Relaxed structures from a DFT study of B on Si's site at the Si core of the basal 90° Shockley partial in SiC (P63mc)

They can include metastable forms and reference structures, such as a clean host or a free molecule. Learned potentials proposed many of the starting structures, and made any amorphous part.

The defect in the dipole's cell (BC448Si447, charge +2, net moment 1 μB), relaxed in r2SCAN:
896
Lattice="19.5527 -20.1928 -1.5565 17.7566 20.1928 1.5522 0 0 12.3107" pbc="T T T"
Si 8.975 -2.385 -0.186
C 8.89 -5.503 -0.063
C 17.565 -17.966 0.002
Si 19.366 -17.34 0.002
C 19.446 -15.45 -0.003
Si 15.937 -14.791 -0.001
Si 21.24 -14.823 -0.007
C 15.966 -12.906 -0.006
C 21.279 -12.921 -0.011
Si 14.205 -12.271 -0.006
Si 19.51 -12.287 -0.009
Si 24.851 -12.311 -0.02
C 14.203 -10.402 -0.01
C 19.519 -10.396 -0.011
C 24.865 -10.398 -0.016
Si 12.428 -9.787 -0.013
Si 17.742 -9.765 -0.01
Si 23.085 -9.755 -0.014
Si 28.432 -9.766 -0.017
C 12.412 -7.916 -0.019
C 17.722 -7.873 -0.012
C 23.08 -7.84 -0.014
C 28.442 -7.832 -0.011
Si 8.883 -7.35 -0.035
Si 14.172 -7.281 -0.013
Si 19.492 -7.241 -0.013
Si 24.862 -7.196 -0.014
Si 30.236 -7.217 -0.014
C 14.133 -5.406 -0.011
C 19.442 -5.35 -0.014
C 24.841 -5.273 -0.015
C 30.263 -5.296 -0.013
Si 10.645 -4.886 -0.02
Si 5.408 -4.811 -0.02
Si 15.877 -4.748 -0.011
Si 21.206 -4.707 -0.018
Si 32.085 -4.707 -0.003
Si 26.63 -4.603 0.008
C 10.654 -3.056 -0.011
C 5.487 -2.925 -0.016
C 15.779 -2.857 -0.006
C 21.098 -2.809 -0.026
C 32.168 -2.796 0.001
C 26.601 -2.627 0.041
Si 13.992 -2.254 -0.001
Si 3.787 -2.238 0.015
Si 19.273 -2.199 -0.017
Si 30.389 -2.155 -0.002
Si 24.672 -2.117 -0.021
C 13.79 -0.367 0.022
C 19.075 -0.313 -0.016
C 30.667 -0.253 0.007
C 35.99 -0.305 0.015
Si 0.492 0.323 0.025
C 4.048 -0.345 0.078
Si 5.93 0.244 0.127
Si 11.994 0.228 0.069
Si 27.234 0.581 0.28
Si 9.407 0.204 1.201
C 8.071 -3.026 1.362
Si 25.123 0.541 1.361
C 8.967 2.095 1.413
C 20.22 -17.98 1.544
Si 22.036 -17.362 1.543
C 22.113 -15.466 1.534
C 16.798 -15.434 1.538
Si 23.917 -14.851 1.524
Si 18.582 -14.806 1.535
C 13.323 -12.884 1.533
C 18.619 -12.913 1.531
C 23.95 -12.939 1.522
Si 16.855 -12.279 1.532
Si 22.177 -12.295 1.527
C 11.548 -10.409 1.528
C 16.858 -10.399 1.529
C 22.19 -10.393 1.526
C 27.538 -10.409 1.521
Si 9.771 -9.803 1.523
Si 15.084 -9.774 1.529
Si 20.409 -9.761 1.528
Si 25.76 -9.756 1.523
C 9.765 -7.941 1.511
C 15.064 -7.893 1.525
C 20.394 -7.86 1.526
C 25.763 -7.829 1.524
Si 11.53 -7.322 1.526
Si 16.826 -7.256 1.527
Si 22.17 -7.224 1.525
Si 27.547 -7.19 1.528
C 6.256 -5.454 1.517
C 11.51 -5.463 1.528
C 16.776 -5.371 1.527
C 22.128 -5.326 1.522
C 27.556 -5.257 1.535
Si 8.029 -4.875 1.457
Si 13.244 -4.786 1.527
Si 18.53 -4.726 1.525
Si 23.9 -4.673 1.52
Si 29.383 -4.669 1.538
C 2.883 -2.87 1.546
C 13.171 -2.896 1.538
C 18.421 -2.833 1.523
C 23.802 -2.77 1.509
C 29.453 -2.762 1.547
Si 6.371 -2.357 1.528
Si 11.398 -2.311 1.524
Si 16.615 -2.217 1.534
Si 21.956 -2.176 1.513
Si 33.115 -2.19 1.549
C 16.403 -0.332 1.549
C 21.741 -0.29 1.498
C 33.338 -0.289 1.549
Si 19.916 0.33 1.52
C 14.387 2.177 1.545
C 19.737 2.22 1.529
C 24.924 2.383 1.531
Si 5.179 2.796 1.548
Si 10.754 2.756 1.514
Si 16.158 2.821 1.539
Si 21.475 2.868 1.524
C 5.244 4.697 1.538
C 10.688 4.659 1.529
C 16.071 4.711 1.537
C 21.401 4.75 1.534
Si 7.054 5.306 1.509
Si 12.47 5.313 1.537
Si 17.839 5.355 1.536
Si 23.146 5.41 1.541
C 7.075 7.229 1.526
C 12.443 7.225 1.539
C 17.799 7.25 1.539
C 23.12 7.285 1.542
C 28.426 7.325 1.547
Si 10.654 7.85 1.537
Si 16.013 7.868 1.54
Si 21.341 7.891 1.539
Si 26.649 7.922 1.546
C 10.657 9.771 1.541
C 16.007 9.764 1.543
C 21.329 9.767 1.54
C 26.643 9.778 1.537
Si 14.229 10.398 1.544
Si 19.557 10.397 1.542
Si 24.866 10.388 1.538
C 14.25 12.308 1.549
C 19.571 12.288 1.546
C 24.866 12.253 1.535
Si 16.04 12.926 1.549
Si 21.347 12.9 1.543
C 21.387 14.782 1.546
Si 27.663 -2.096 1.583
C 11.158 -0.421 1.59
C 1.333 -0.317 1.563
Si 3.147 0.303 1.575
Si 14.576 0.284 1.577
Si 35.159 0.338 1.553
Si 29.93 0.406 1.567
C 3.345 2.194 1.558
C 30.083 2.288 1.572
Si 31.857 2.903 1.562
Si 26.653 3.02 1.581
C 31.916 4.779 1.554
C 26.663 4.86 1.57
Si 28.423 5.469 1.555
C 16.093 14.824 1.555
Si 17.891 15.448 1.554
C 17.997 17.347 1.563
Si 16.251 17.99 1.565
C 28.168 -0.227 1.685
C 6.742 -0.522 1.761
C 8.275 -0.526 2.472
Si 8.808 -2.356 2.906
Si 8.882 -7.337 3.045
C 8.879 -5.478 3.02
Si 10.619 -4.83 3.048
Si 24.698 -2.122 3.026
C 24.46 -0.232 2.968
Si 22.575 0.366 3.026
Si 7.941 2.718 2.972
C 7.952 4.641 3.026
C 17.56 -17.966 3.082
Si 19.361 -17.34 3.081
C 19.444 -15.449 3.075
Si 15.945 -14.781 3.077
Si 21.238 -14.822 3.071
C 15.971 -12.9 3.072
C 21.278 -12.92 3.067
Si 14.207 -12.273 3.073
Si 19.509 -12.286 3.069
Si 24.853 -12.313 3.058
C 14.205 -10.405 3.069
C 19.519 -10.395 3.067
C 24.866 -10.398 3.062
Si 12.431 -9.792 3.066
Si 17.741 -9.766 3.068
Si 23.084 -9.757 3.064
Si 28.431 -9.763 3.062
C 12.419 -7.926 3.06
C 17.722 -7.874 3.066
C 23.078 -7.843 3.064
C 28.44 -7.828 3.07
Si 14.174 -7.282 3.063
Si 19.491 -7.241 3.065
Si 24.859 -7.201 3.063
Si 30.234 -7.215 3.077
C 14.136 -5.406 3.062
C 19.441 -5.351 3.064
C 24.837 -5.284 3.059
C 30.261 -5.293 3.088
Si 5.408 -4.816 3.067
Si 15.877 -4.746 3.066
Si 21.205 -4.708 3.059
Si 32.085 -4.707 3.082
Si 26.625 -4.624 3.067
C 5.493 -2.939 3.075
C 10.576 -2.936 3.054
C 15.776 -2.853 3.071
C 21.095 -2.812 3.052
C 32.172 -2.801 3.094
C 26.588 -2.681 3.064
Si 3.782 -2.248 3.086
Si 13.983 -2.248 3.081
Si 19.272 -2.2 3.06
Si 30.399 -2.142 3.095
C 13.706 -0.366 3.135
C 3.965 -0.349 3.118
C 19.069 -0.315 3.054
C 30.758 -0.254 3.082
C 35.987 -0.303 3.099
Si 0.499 0.322 3.108
Si 17.259 0.311 3.074
Si 32.551 0.373 3.098
C 6.063 2.131 3.071
C 11.665 2.119 3.084
C 17.079 2.204 3.073
C 22.365 2.248 3.065
C 32.695 2.255 3.098
C 27.518 2.387 3.131
Si 13.456 2.781 3.086
Si 18.83 2.844 3.067
Si 24.073 2.935 3.082
Si 34.482 2.875 3.093
Si 29.274 3.005 3.096
C 13.379 4.68 3.077
C 18.745 4.73 3.072
C 24.034 4.802 3.09
C 29.295 4.847 3.091
Si 9.758 5.277 3.064
Si 15.158 5.333 3.078
Si 20.501 5.376 3.073
Si 31.067 5.441 3.091
Si 25.777 5.459 3.102
C 9.757 7.207 3.074
C 15.123 7.237 3.079
C 20.465 7.263 3.077
C 25.769 7.317 3.089
Si 7.977 7.86 3.069
Si 13.333 7.857 3.08
Si 18.683 7.879 3.078
Si 23.991 7.911 3.082
Si 29.309 7.926 3.086
C 13.332 9.765 3.083
C 18.672 9.765 3.081
C 23.983 9.773 3.078
Si 11.553 10.412 3.082
Si 16.898 10.398 3.083
Si 22.209 10.394 3.079
C 11.568 12.339 3.087
C 16.917 12.297 3.087
C 22.216 12.272 3.081
Si 13.367 12.943 3.089
Si 18.699 12.917 3.086
Si 23.99 12.871 3.074
C 13.411 14.848 3.094
C 18.751 14.809 3.091
Si 20.538 15.428 3.088
Si 15.223 15.461 3.095
C 15.322 17.364 3.102
Si 18.907 17.978 3.103
Si 5.763 0.241 3.151
Si 11.824 0.219 3.185
Si 27.791 0.59 3.33
Si 8.339 0.214 4.294
C 8.056 -3.006 4.496
C 8.795 2.081 4.503
C 20.217 -17.979 4.619
Si 22.032 -17.359 4.618
C 22.112 -15.465 4.609
C 16.794 -15.437 4.617
Si 18.579 -14.808 4.614
Si 23.916 -14.85 4.599
C 13.32 -12.89 4.612
C 18.618 -12.914 4.61
C 23.95 -12.938 4.598
Si 16.854 -12.28 4.612
Si 22.176 -12.295 4.604
C 11.548 -10.411 4.605
C 16.858 -10.399 4.608
C 22.19 -10.394 4.604
C 27.538 -10.409 4.598
Si 9.772 -9.804 4.598
Si 15.083 -9.774 4.607
Si 20.409 -9.761 4.605
Si 25.759 -9.756 4.601
C 9.766 -7.944 4.584
C 15.063 -7.892 4.604
C 20.395 -7.859 4.604
C 25.76 -7.829 4.603
Si 11.529 -7.32 4.589
Si 16.825 -7.255 4.605
Si 22.171 -7.223 4.602
Si 27.542 -7.184 4.61
C 6.256 -5.461 4.598
C 11.509 -5.457 4.581
C 16.776 -5.371 4.605
C 22.131 -5.323 4.599
C 27.534 -5.241 4.621
Si 8.021 -4.866 4.556
Si 13.25 -4.797 4.601
Si 18.53 -4.726 4.603
Si 23.907 -4.67 4.595
Si 29.338 -4.623 4.615
C 2.885 -2.864 4.627
C 13.185 -2.918 4.609
C 18.421 -2.832 4.601
C 23.821 -2.763 4.579
C 29.339 -2.645 4.621
Si 11.417 -2.364 4.624
Si 6.375 -2.298 4.611
Si 16.617 -2.217 4.609
Si 21.958 -2.174 4.586
Si 33.119 -2.183 4.629
C 16.419 -0.331 4.614
C 21.716 -0.291 4.556
C 33.332 -0.284 4.645
Si 14.602 0.286 4.635
Si 19.904 0.329 4.586
Si 35.148 0.338 4.64
Si 25.137 0.407 4.57
Si 30.016 0.545 4.569
C 3.359 2.189 4.642
C 14.403 2.179 4.618
C 19.728 2.22 4.604
C 24.964 2.291 4.615
C 30.112 2.376 4.638
Si 10.684 2.683 4.597
Si 5.199 2.782 4.632
Si 16.166 2.824 4.614
Si 21.464 2.869 4.602
Si 31.886 2.939 4.637
C 10.655 4.618 4.609
C 5.251 4.687 4.618
C 16.075 4.713 4.614
C 21.397 4.752 4.611
C 26.662 4.841 4.643
C 31.928 4.802 4.63
Si 7.061 5.293 4.588
Si 12.452 5.293 4.614
Si 17.841 5.356 4.613
Si 23.138 5.422 4.617
Si 28.422 5.458 4.637
C 7.078 7.222 4.604
C 12.435 7.214 4.616
C 17.801 7.251 4.616
C 23.116 7.292 4.619
C 28.425 7.318 4.626
Si 10.651 7.851 4.614
Si 16.014 7.869 4.617
Si 21.338 7.893 4.617
Si 26.649 7.921 4.626
C 10.656 9.772 4.619
C 16.007 9.765 4.621
C 21.327 9.768 4.618
C 26.643 9.777 4.616
Si 14.23 10.4 4.622
Si 19.556 10.397 4.62
Si 24.867 10.389 4.616
C 14.25 12.31 4.627
C 19.57 12.287 4.624
C 24.867 12.257 4.612
Si 16.04 12.927 4.627
Si 21.346 12.899 4.621
C 16.093 14.825 4.633
C 21.386 14.78 4.624
Si 17.891 15.449 4.632
C 17.997 17.35 4.641
Si 16.249 17.991 4.644
Si 27.41 -2.083 4.662
C 6.591 -0.402 4.691
C 1.346 -0.317 4.656
Si 3.174 0.298 4.676
Si 26.663 2.993 4.668
C 11.028 -0.534 4.834
C 26.982 -0.222 4.769
C 9.484 -0.554 5.512
Si 8.975 -2.385 5.97
Si 21.239 -14.824 6.149
C 15.964 -12.908 6.15
C 21.279 -12.922 6.145
Si 19.509 -12.287 6.147
Si 24.851 -12.311 6.136
C 14.202 -10.406 6.147
C 19.519 -10.396 6.145
C 24.864 -10.398 6.14
Si 12.428 -9.788 6.143
Si 17.742 -9.765 6.146
Si 23.084 -9.756 6.142
Si 28.432 -9.765 6.138
C 12.412 -7.917 6.136
C 17.722 -7.873 6.144
C 23.078 -7.843 6.142
C 28.44 -7.831 6.144
Si 8.883 -7.35 6.12
Si 14.172 -7.281 6.143
Si 19.491 -7.241 6.143
Si 24.859 -7.199 6.142
Si 30.232 -7.212 6.142
C 8.89 -5.503 6.092
C 14.133 -5.405 6.144
C 19.441 -5.35 6.141
C 24.834 -5.28 6.143
C 30.256 -5.287 6.144
Si 10.645 -4.886 6.135
Si 5.408 -4.811 6.136
Si 15.877 -4.748 6.144
Si 21.206 -4.706 6.137
C 10.654 -3.056 6.145
C 5.487 -2.925 6.139
C 15.78 -2.857 6.149
C 21.098 -2.808 6.13
Si 19.273 -2.198 6.139
Si 24.651 -2.122 6.147
C 19.074 -0.312 6.14
C 24.263 -0.262 6.067
Si 22.503 0.356 6.103
C 11.692 2.12 6.14
C 22.351 2.247 6.135
Si 7.952 2.722 6.091
Si 13.468 2.793 6.149
Si 18.829 2.841 6.148
Si 24.06 2.945 6.138
C 7.956 4.644 6.126
C 24.028 4.807 6.148
Si 9.758 5.28 6.143
Si 7.976 7.86 6.146
C 17.558 -17.967 6.159
Si 19.362 -17.342 6.158
C 19.444 -15.451 6.153
Si 15.932 -14.793 6.154
Si 14.202 -12.276 6.15
Si 32.077 -4.698 6.152
Si 26.62 -4.616 6.182
C 32.15 -2.785 6.156
C 26.573 -2.663 6.235
Si 13.992 -2.254 6.154
Si 3.787 -2.238 6.171
Si 30.363 -2.127 6.152
C 13.791 -0.366 6.177
C 4.048 -0.345 6.233
C 35.983 -0.304 6.176
C 30.595 -0.226 6.156
Si 11.994 0.228 6.224
Si 0.487 0.323 6.183
Si 17.251 0.311 6.157
Si 32.482 0.376 6.167
C 6.095 2.141 6.187
C 17.075 2.203 6.155
C 32.679 2.254 6.176
C 27.512 2.372 6.211
Si 34.474 2.871 6.174
Si 29.255 2.965 6.192
C 13.384 4.687 6.152
C 18.744 4.728 6.152
C 29.29 4.823 6.176
Si 15.161 5.337 6.152
Si 20.5 5.375 6.152
Si 25.779 5.447 6.178
Si 31.059 5.432 6.17
C 9.757 7.209 6.151
C 15.124 7.239 6.155
C 20.464 7.262 6.156
C 25.771 7.309 6.167
Si 13.334 7.856 6.154
Si 18.682 7.879 6.156
Si 23.992 7.908 6.159
Si 29.309 7.923 6.165
C 13.333 9.764 6.158
C 18.672 9.765 6.159
C 23.984 9.771 6.155
Si 11.554 10.41 6.159
Si 16.898 10.398 6.161
Si 22.21 10.393 6.157
C 11.572 12.332 6.165
C 16.917 12.298 6.165
C 22.217 12.271 6.158
Si 13.368 12.943 6.168
Si 18.699 12.918 6.164
Si 23.991 12.868 6.153
C 13.413 14.848 6.175
C 18.751 14.81 6.169
Si 20.538 15.431 6.167
Si 15.223 15.462 6.173
C 15.323 17.365 6.182
Si 18.908 17.979 6.184
Si 5.93 0.244 6.282
Si 27.179 0.568 6.514
Si 9.407 0.204 7.357
C 8.071 -3.026 7.518
Si 25.08 0.546 7.52
Si 8.029 -4.875 7.612
C 8.967 2.095 7.568
C 20.22 -17.981 7.698
Si 22.035 -17.362 7.698
C 22.113 -15.466 7.689
C 16.793 -15.437 7.693
Si 23.917 -14.852 7.679
Si 18.578 -14.808 7.691
C 13.315 -12.899 7.689
C 18.617 -12.914 7.686
C 23.95 -12.939 7.677
Si 16.852 -12.282 7.687
Si 22.176 -12.295 7.682
C 11.548 -10.412 7.683
C 16.857 -10.401 7.684
C 22.19 -10.394 7.681
C 27.539 -10.409 7.677
Si 9.772 -9.804 7.678
Si 15.084 -9.776 7.684
Si 20.408 -9.762 7.683
Si 25.76 -9.757 7.678
C 9.765 -7.942 7.666
C 15.064 -7.894 7.68
C 20.393 -7.861 7.682
C 25.762 -7.831 7.68
Si 11.53 -7.323 7.681
Si 16.825 -7.256 7.682
Si 22.169 -7.226 7.68
Si 27.547 -7.192 7.687
C 6.256 -5.455 7.672
C 11.51 -5.463 7.683
C 16.776 -5.371 7.683
C 22.125 -5.328 7.678
C 27.554 -5.264 7.698
Si 13.244 -4.786 7.682
Si 18.53 -4.726 7.68
Si 23.896 -4.676 7.68
Si 29.373 -4.657 7.694
C 2.883 -2.87 7.701
C 13.171 -2.896 7.693
C 18.421 -2.832 7.679
C 23.792 -2.775 7.677
C 29.433 -2.74 7.706
Si 6.372 -2.357 7.683
Si 11.398 -2.311 7.679
Si 16.615 -2.217 7.689
Si 21.949 -2.176 7.674
Si 33.103 -2.186 7.701
C 11.158 -0.421 7.745
C 1.334 -0.317 7.718
C 16.403 -0.331 7.705
C 21.724 -0.291 7.667
C 33.303 -0.285 7.706
Si 3.148 0.303 7.73
Si 14.576 0.284 7.733
Si 19.908 0.33 7.682
Si 35.14 0.338 7.709
Si 29.843 0.42 7.743
C 3.345 2.194 7.713
C 14.387 2.177 7.701
C 19.733 2.22 7.686
C 30.07 2.287 7.724
C 24.908 2.39 7.685
Si 5.179 2.796 7.703
Si 10.754 2.756 7.669
Si 16.158 2.821 7.694
Si 21.471 2.869 7.681
Si 31.844 2.9 7.715
Si 26.655 2.99 7.741
C 5.244 4.697 7.693
C 10.688 4.659 7.684
C 16.071 4.711 7.692
C 21.399 4.75 7.691
C 26.663 4.839 7.73
C 31.91 4.775 7.709
Si 7.054 5.306 7.664
Si 12.47 5.313 7.692
Si 17.839 5.355 7.691
Si 23.143 5.412 7.697
Si 28.419 5.455 7.712
C 7.075 7.229 7.681
C 12.443 7.225 7.694
C 17.799 7.25 7.694
C 23.119 7.286 7.698
C 28.425 7.315 7.704
Si 10.654 7.85 7.692
Si 16.012 7.868 7.695
Si 21.34 7.891 7.695
Si 26.65 7.92 7.703
C 10.657 9.771 7.697
C 16.006 9.764 7.699
C 21.329 9.767 7.696
C 26.644 9.776 7.693
Si 14.229 10.399 7.7
Si 19.557 10.397 7.698
Si 24.866 10.386 7.694
C 14.25 12.309 7.705
C 19.571 12.288 7.701
C 24.866 12.252 7.69
Si 16.04 12.927 7.705
Si 21.347 12.9 7.698
C 16.092 14.825 7.711
C 21.388 14.782 7.701
Si 17.89 15.449 7.71
C 17.995 17.348 7.719
Si 16.248 17.991 7.721
Si 27.641 -2.061 7.778
C 6.742 -0.522 7.917
C 28.065 -0.165 7.986
C 8.276 -0.526 8.627
Si 8.808 -2.356 9.061
C 24.465 -0.232 9.13
Si 7.941 2.718 9.127
C 17.56 -17.967 9.235
Si 19.361 -17.34 9.235
C 19.444 -15.45 9.229
Si 15.939 -14.788 9.231
Si 21.238 -14.822 9.226
C 15.967 -12.906 9.227
C 21.278 -12.92 9.222
Si 14.203 -12.278 9.227
Si 19.509 -12.287 9.224
Si 24.853 -12.313 9.213
C 14.204 -10.408 9.222
C 19.519 -10.396 9.223
C 24.866 -10.399 9.218
Si 12.431 -9.793 9.22
Si 17.741 -9.767 9.223
Si 23.084 -9.757 9.22
Si 28.432 -9.765 9.218
C 12.419 -7.927 9.214
C 17.721 -7.875 9.221
C 23.078 -7.844 9.219
C 28.441 -7.831 9.226
Si 8.883 -7.337 9.2
Si 14.174 -7.282 9.217
Si 19.49 -7.242 9.221
Si 24.86 -7.201 9.218
Si 30.234 -7.214 9.229
C 8.879 -5.478 9.175
C 14.136 -5.407 9.217
C 19.439 -5.351 9.22
C 24.837 -5.286 9.216
C 30.26 -5.291 9.239
Si 5.408 -4.816 9.222
Si 10.619 -4.83 9.203
Si 15.877 -4.746 9.222
Si 21.203 -4.709 9.216
Si 32.083 -4.704 9.236
Si 26.625 -4.623 9.228
C 5.493 -2.939 9.23
C 10.576 -2.936 9.21
C 15.776 -2.853 9.226
C 21.091 -2.814 9.212
C 32.166 -2.795 9.247
C 26.584 -2.684 9.235
Si 3.782 -2.248 9.24
Si 13.983 -2.248 9.236
Si 19.27 -2.2 9.219
Si 24.699 -2.124 9.188
C 19.065 -0.315 9.216
C 35.985 -0.304 9.248
Si 17.257 0.311 9.232
Si 22.573 0.366 9.188
C 6.064 2.131 9.226
C 11.665 2.119 9.24
C 17.078 2.204 9.23
C 22.364 2.249 9.222
Si 13.456 2.781 9.241
Si 18.829 2.844 9.225
Si 24.069 2.944 9.233
Si 29.233 2.946 9.242
Si 34.474 2.872 9.249
C 7.952 4.641 9.181
C 13.379 4.68 9.232
C 18.744 4.73 9.229
C 24.031 4.807 9.246
Si 9.758 5.277 9.219
Si 15.158 5.334 9.233
Si 20.5 5.376 9.229
Si 31.051 5.421 9.245
C 9.757 7.207 9.229
C 15.123 7.238 9.234
C 20.464 7.263 9.233
C 25.77 7.312 9.244
Si 7.977 7.86 9.224
Si 13.333 7.857 9.235
Si 18.682 7.879 9.233
Si 23.992 7.909 9.237
Si 29.307 7.921 9.241
C 13.332 9.766 9.238
C 18.672 9.766 9.236
C 23.983 9.772 9.233
Si 11.553 10.413 9.236
Si 16.898 10.398 9.238
Si 22.21 10.393 9.235
C 11.568 12.341 9.241
C 16.918 12.298 9.242
C 22.216 12.272 9.236
Si 13.366 12.946 9.243
Si 18.699 12.918 9.241
Si 23.99 12.871 9.229
C 18.751 14.809 9.246
C 13.407 14.852 9.248
Si 20.538 15.428 9.243
Si 15.219 15.464 9.249
Si 30.39 -2.143 9.254
C 13.706 -0.366 9.29
C 3.966 -0.349 9.272
C 30.68 -0.243 9.267
Si 5.763 0.24 9.306
Si 11.824 0.22 9.34
Si 0.498 0.321 9.26
Si 32.523 0.373 9.257
B 27.587 0.645 9.346
C 27.499 2.241 9.277
C 32.68 2.253 9.254
C 29.277 4.805 9.251
Si 25.779 5.451 9.257
C 15.314 17.368 9.256
Si 18.907 17.978 9.258
Si 8.339 0.214 10.45
C 9.766 -7.944 10.739
Si 11.529 -7.32 10.744
C 11.509 -5.457 10.736
Si 8.021 -4.866 10.711
C 8.056 -3.006 10.651
C 23.821 -2.763 10.736
Si 21.959 -2.176 10.743
C 21.723 -0.293 10.716
C 27.249 -0.118 10.748
Si 19.907 0.329 10.745
Si 25.19 0.444 10.688
C 8.794 2.081 10.658
Si 7.062 5.293 10.744
C 20.219 -17.979 10.773
Si 22.033 -17.359 10.773
C 22.112 -15.464 10.763
C 16.794 -15.437 10.771
Si 18.58 -14.808 10.769
Si 23.916 -14.85 10.754
C 13.321 -12.89 10.768
C 18.617 -12.914 10.764
C 23.95 -12.938 10.753
Si 16.853 -12.281 10.765
Si 22.176 -12.295 10.759
C 11.549 -10.41 10.759
C 16.857 -10.4 10.762
C 22.19 -10.393 10.759
C 27.538 -10.41 10.754
Si 9.772 -9.804 10.753
Si 15.083 -9.774 10.761
Si 20.409 -9.761 10.76
Si 25.76 -9.756 10.756
C 15.063 -7.892 10.758
C 20.395 -7.859 10.759
C 25.762 -7.829 10.758
Si 16.825 -7.256 10.76
Si 22.172 -7.223 10.758
Si 27.544 -7.186 10.765
C 6.256 -5.461 10.754
C 16.775 -5.371 10.76
C 22.131 -5.323 10.755
C 27.541 -5.245 10.773
Si 13.25 -4.797 10.756
Si 18.529 -4.727 10.758
Si 23.907 -4.669 10.75
Si 29.346 -4.63 10.771
C 2.885 -2.864 10.781
C 13.185 -2.918 10.764
C 18.419 -2.833 10.758
C 29.362 -2.664 10.778
Si 11.417 -2.364 10.779
Si 6.375 -2.298 10.766
Si 16.616 -2.218 10.765
Si 33.124 -2.187 10.78
Si 27.47 -2.034 10.775
C 6.591 -0.402 10.847
C 1.347 -0.317 10.808
C 16.417 -0.331 10.771
C 33.34 -0.286 10.788
Si 3.175 0.298 10.83
Si 14.601 0.286 10.791
Si 35.154 0.337 10.788
Si 30.084 0.524 10.796
C 3.359 2.188 10.796
C 14.403 2.179 10.774
C 19.731 2.22 10.761
C 24.97 2.303 10.764
C 30.076 2.334 10.801
Si 10.684 2.683 10.753
Si 5.199 2.782 10.787
Si 16.165 2.824 10.77
Si 21.467 2.869 10.759
Si 31.873 2.926 10.792
Si 26.684 2.968 10.804
C 10.654 4.618 10.764
C 5.251 4.687 10.773
C 16.075 4.713 10.77
C 21.397 4.752 10.767
C 26.668 4.824 10.789
C 31.915 4.788 10.788
Si 12.452 5.293 10.769
Si 17.841 5.357 10.769
Si 23.138 5.423 10.774
Si 28.421 5.449 10.791
C 7.078 7.221 10.759
C 12.435 7.214 10.771
C 17.801 7.251 10.772
C 23.115 7.293 10.775
C 28.426 7.311 10.781
Si 10.652 7.851 10.769
Si 16.014 7.869 10.773
Si 21.338 7.894 10.773
Si 26.651 7.92 10.779
C 10.657 9.771 10.773
C 16.007 9.765 10.776
C 21.327 9.768 10.773
C 26.644 9.775 10.77
Si 14.23 10.401 10.776
Si 19.556 10.397 10.775
Si 24.868 10.388 10.771
C 14.25 12.31 10.78
C 19.57 12.287 10.779
C 24.867 12.256 10.767
Si 16.04 12.927 10.781
Si 21.346 12.899 10.776
C 16.092 14.825 10.786
C 21.387 14.78 10.779
Si 17.891 15.449 10.786
C 17.996 17.35 10.795
Si 16.248 17.991 10.796
C 11.027 -0.534 10.99
C 9.484 -0.554 11.667
C 24.324 -0.253 12.194
Si 22.534 0.358 12.247
Si 7.952 2.722 12.247
Si 17.251 0.311 12.313
Si 32.533 0.372 12.323
C 6.095 2.141 12.342
C 11.691 2.12 12.295
C 17.076 2.203 12.31
C 22.363 2.247 12.289
C 32.683 2.251 12.329
Si 13.468 2.793 12.305
Si 18.83 2.841 12.304
Si 24.071 2.944 12.294
Si 34.479 2.872 12.327
C 7.956 4.644 12.281
C 13.383 4.687 12.308
C 18.745 4.728 12.307
C 24.032 4.805 12.304
C 29.293 4.825 12.333
Si 9.758 5.28 12.299
Si 15.161 5.337 12.307
Si 20.5 5.375 12.307
Si 25.782 5.447 12.325
Si 31.059 5.432 12.329
C 9.758 7.209 12.306
C 15.124 7.239 12.31
C 20.464 7.263 12.311
C 25.771 7.309 12.317
Si 7.976 7.86 12.301
Si 13.334 7.856 12.309
Si 18.682 7.879 12.312
Si 23.993 7.908 12.313
Si 29.309 7.925 12.318
C 13.333 9.764 12.313
C 18.672 9.765 12.314
C 23.984 9.771 12.31
Si 11.555 10.409 12.313
Si 16.898 10.398 12.315
Si 22.21 10.393 12.312
C 11.573 12.331 12.318
C 16.917 12.298 12.32
C 22.217 12.271 12.314
Si 13.369 12.941 12.321
Si 18.699 12.918 12.319
Si 23.991 12.868 12.308
C 13.415 14.847 12.326
C 18.751 14.81 12.324
Si 20.538 15.43 12.322
Si 15.224 15.461 12.327
C 15.327 17.363 12.335
Si 18.909 17.979 12.338
C 27.515 2.393 12.378
Si 29.254 2.97 12.361
